Relaxed structures from a DFT study of the etch step (*O)Si(OH)3 + H2O(g) + H2O(g) → *OH + H2O(g) + Si(OH)4(g) (H2O breaking the last Si-O back bond, with a second H2O as the proton's relay; once the site has reacted with 1 H2O) on amorphous SiO2 with 4.1 OH per nm²

They can include metastable forms and reference structures, such as a clean host or a free molecule. Learned potentials proposed many of the starting structures, and made any amorphous part.

A slab (H12O58Si28), relaxed in r2SCAN+rVV10 with the first 34 atoms held:
98
Lattice="12.0481 0 0 -0.1842 12.0409 0 0 0 27.5" pbc="T T F"
H 6.495 8.504 6
H 1.397 2.37 6.221
H 5.891 4.253 6.189
H 11.44 11.547 6.236
O 0.269 11.59 6.618
O 0.771 2.226 6.933
O 8.161 3.645 7.092
H 10.634 4.226 7.212
Si 6.606 3.958 7.436
Si 6.571 8.685 7.449
Si 0.771 0.764 7.654
O 7.192 10.182 7.744
H 2.94 4.14 7.884
Si 9.444 3.98 8.027
O 5.941 2.668 8.148
O 7.549 7.546 8.092
O 5.076 8.57 8.086
O 2.237 0.405 8.21
O 6.488 5.182 8.481
O 9.145 0.083 8.704
O 11.695 0.874 8.784
O 9.067 5.368 8.81
O 3.884 10.753 8.875
O 9.703 2.679 8.951
Si 7.654 6.183 8.968
Si 7.948 10.878 9
Si 3.326 0.06 9.346
Si 10.2 1.178 9.301
Si 4.285 9.267 9.312
O 8.806 9.659 9.647
O 2.968 8.441 9.835
O 6.863 11.426 10.101
O 5.329 9.28 10.562
O 2.308 11.819 10.685
Si 3.021 4.305 9.332
O 3.037 5.899 9.468
O 4.473 1.162 9.658
Si 5.362 2.512 9.662
O 4.386 3.744 9.99
O 1.809 3.614 10.159
O 7.286 6.444 10.509
Si 2.849 7.026 10.581
O 6.541 2.618 10.787
O 10.344 1.113 10.902
Si 9.175 9.465 11.223
O 1.399 6.781 11.267
O 11.723 3.3 11.527
O 10.654 9.994 11.519
O 4.121 7.049 11.599
Si 1.293 3.328 11.67
O 8.984 7.946 11.709
Si 7.098 11.502 11.709
O 9.044 3.215 11.781
Si 10.462 2.379 11.91
Si 4.977 8.404 11.931
O 7.996 0.867 12.022
Si 7.613 2.428 11.983
Si 7.649 7.057 11.95
Si 1.986 0.287 12.131
O 8.136 10.339 12.109
O 1.933 1.924 12.208
O 0.299 11.808 12.33
O 6.408 7.932 12.531
O 1.661 4.585 12.657
H 8.496 5.145 12.746
Si 1.14 6.139 12.742
O 5.858 11.407 12.739
Si 11.413 10.594 12.814
O 4.03 9.285 12.891
O 7.96 5.894 13.042
O 11.672 6.173 13.325
O 2.718 11.612 13.259
O 10.733 1.861 13.402
O 0.247 9.361 13.367
O 7.136 2.8 13.482
O 1.94 7.187 13.704
O 10.357 11.257 13.873
Si 3.372 10.302 13.973
H 8.971 6.819 14.356
Si 1.16 8.467 14.374
H 7.895 10.248 14.371
Si 5.941 11.374 14.402
Si 10.316 0.728 14.476
O 9.685 7.361 14.725
O 8.768 1.011 14.827
Si 11.121 6.648 14.823
Si 7.423 1.924 14.85
O 2.299 9.488 14.889
O 7.112 10.393 14.909
O 4.535 10.811 14.949
O 6.23 0.843 14.963
O 0.122 7.774 15.409
O 11.289 0.968 15.744
H 11.684 4.682 15.795
O 10.998 5.351 15.781
H 7.138 3.813 16.012
O 7.495 2.929 16.102
H 11.201 0.41 16.518

A slab (H12O58Si28), relaxed in r2SCAN+rVV10 with the first 34 atoms held:
98
Lattice="12.0481 0 0 -0.1842 12.0409 0 0 0 27.5" pbc="T T F"
H 6.495 8.504 6
H 1.397 2.37 6.221
H 5.891 4.253 6.189
H 11.44 11.547 6.235
O 0.269 11.591 6.618
O 0.771 2.226 6.933
O 8.161 3.645 7.092
H 10.633 4.226 7.212
Si 6.606 3.958 7.436
Si 6.571 8.685 7.449
Si 0.771 0.764 7.654
O 7.192 10.182 7.743
H 2.94 4.14 7.884
Si 9.444 3.98 8.027
O 5.941 2.668 8.148
O 7.549 7.546 8.092
O 5.076 8.57 8.086
O 2.237 0.405 8.21
O 6.488 5.182 8.481
O 9.145 0.083 8.704
O 11.695 0.874 8.784
O 9.067 5.368 8.81
O 3.884 10.753 8.875
O 9.703 2.679 8.951
Si 7.654 6.183 8.968
Si 7.948 10.878 9
Si 3.326 0.06 9.347
Si 10.2 1.178 9.301
Si 4.285 9.267 9.312
O 8.806 9.659 9.647
O 2.968 8.441 9.835
O 6.863 11.426 10.101
O 5.329 9.28 10.562
O 2.308 11.819 10.685
Si 3.028 4.308 9.329
O 3.04 5.902 9.464
O 4.471 1.164 9.659
Si 5.361 2.513 9.659
O 4.395 3.751 9.99
O 1.824 3.61 10.156
O 7.276 6.443 10.513
Si 2.843 7.025 10.579
O 6.542 2.616 10.78
O 10.345 1.092 10.902
Si 9.17 9.464 11.228
O 1.392 6.779 11.259
O 11.735 3.291 11.499
O 10.647 9.99 11.536
O 4.113 7.05 11.601
O 9.058 3.188 11.722
Si 1.299 3.328 11.664
O 8.974 7.947 11.726
Si 7.089 11.502 11.707
Si 10.471 2.378 11.889
Si 4.964 8.409 11.928
Si 7.632 2.442 11.96
Si 7.643 7.057 11.955
Si 1.982 0.288 12.13
O 7.961 0.87 12.063
O 8.131 10.344 12.109
O 1.938 1.925 12.209
O 0.295 11.81 12.331
O 6.393 7.936 12.524
O 1.666 4.587 12.652
Si 1.141 6.143 12.74
O 5.834 11.383 12.715
Si 11.402 10.606 12.827
O 4.021 9.288 12.892
O 8.045 5.941 13.059
H 7.518 5.157 13.244
O 11.683 6.17 13.335
O 2.712 11.616 13.26
O 10.749 1.881 13.389
O 0.234 9.381 13.398
O 7.163 2.89 13.455
O 1.944 7.203 13.688
O 10.341 11.288 13.874
Si 3.369 10.309 13.975
H 7.87 10.26 14.333
H 9.004 6.829 14.352
Si 1.162 8.472 14.381
Si 5.929 11.408 14.373
Si 10.312 0.765 14.469
O 9.707 7.375 14.74
O 8.771 1.095 14.822
Si 7.412 1.974 14.818
Si 11.134 6.643 14.832
O 6.204 0.904 14.869
O 2.306 9.491 14.896
O 7.135 10.488 14.91
O 4.537 10.833 14.943
O 0.144 7.763 15.421
O 11.276 0.999 15.745
H 11.643 4.626 15.719
O 11.019 5.349 15.795
O 7.46 2.951 16.095
H 6.735 3.549 16.275
H 11.181 0.438 16.516
